Monoclinic SrHfNbVO8 from first principles

SrHfNbVO8 was derived from SrHfV2O8 (C2/m; itself a constructed crystal) by replacing 50% of the V by Nb in an ordered pattern.

Method
We optimised the atoms and lattice with plane-wave HSE06 in our DFT code, keeping the symmetry. For comparison we relaxed it with r2SCAN (our DFT code) and the hybrid HSE12s+SOC (our DFT code).

Computing times, on virtual CPUs of a shared AMD EPYC server
Method | k-points | One run
HSE06 (our DFT code) | 5×5×4 | 2.1 min on 2 CPUs
r2SCAN (our DFT code) | 5×5×4 | 82 s on 1 CPU
MS2 (GPAW) | 5×5×4 | not given
HLE17 (VASP) | 5×5×4 | not given
HSE12s+SOC (our DFT code) | 3×3×2 | 4 min on 2 CPUs
HSE06+BSE (VASP) | 5×5×3 | not given
One run is the wall time to compute the 12-atom cell from scratch, at fixed geometry with those k-points, plus any analysis of its bands, orbitals and charges, which differs between methods. Semilocal runs correct the energies, forces and stresses of HSE12s+SOC (our DFT code) for a coarse k-mesh, and a single run's time leaves them out. The time of a method with +BSE in its name includes its semilocal bands and screening, but not the run whose gap it borrows.

HSE12s is a refit of the screened hybrid HSE06, with more exact exchange of half the range.

Structure
The crystal is monoclinic (Cm). Its primitive cell in POSCAR format:
SrHfNbVO8
1.0
-0.0013 -2.9466 -4.5104
-0.0013 2.9466 -4.5104
7.3281 0 -0.0726
O Nb V Sr Hf
8 1 1 1 1
Direct
0.2234 0.2234 0.544
0.7802 0.7802 0.4253
0.2685 0.2685 0.9396
0.7116 0.7116 0.0681
0.7837 0.2871 0.2991
0.2047 0.7398 0.71
0.7398 0.2047 0.71
0.2871 0.7837 0.2991
0.3596 0.3596 0.7253
0.641 0.641 0.2729
0.9981 0.9981 0.0084
0.0025 0.0025 0.4981

Stability
At 0 K, HSE06 finds no imaginary vibration at the zone centre, though the machine-learned potential CHGNet 0.3.0+D3(BJ) finds a vibration that is very soft or unstable. Its HSE06 energy of mixing from SrHfV2O8 and SrHfNb2O8 in the C2/m structure is +6 meV/atom.

Properties
Property | Method and value
Band gap (eV) | HSE06 gives 4.99, r2SCAN gives 3.72, HSE12s+SOC gives 5.36
Formation energy (eV/atom) | HSE06 gives −2.991, r2SCAN gives −3.117
Volume per atom (Å³) | HSE06 gives 16.23, r2SCAN gives 15.99, HSE12s+SOC gives 16.05
Bulk modulus (GPa) | HSE12s+SOC gives 58
Harmonic-mean electron mass (m_e) | r2SCAN gives 1.531, HSE12s+SOC gives 1.251

In HSE06 the gap is indirect. Excitons were added by the Bethe-Salpeter equation (HSE06+BSE, in VASP), on PBEsol bands moved rigidly to the gap of HSE06. In tests, such excitons' binding energies lay up to 35% above those of published calculations. The ions are held still. In a polar crystal their screening weakens the real binding, at times severalfold if it is well under 1 eV. The equation's k-mesh and limited bands can put its refractive index 5% off, or 10% near the absorption edge. HSE06's gap is often 1 to 3 eV too narrow in a wide-gap crystal, and about 1 eV in a thin film, which puts the excitons too low by as much, and an index up to 15% too high. In HSE06+BSE, the lowest direct exciton's binding energy is 1.70 eV, the lowest bright exciton's energy is 3.75 eV and the mean refractive index at 589 nm is 1.99. The binding energy counts from the smallest direct gap, and that exciton is dark or weak.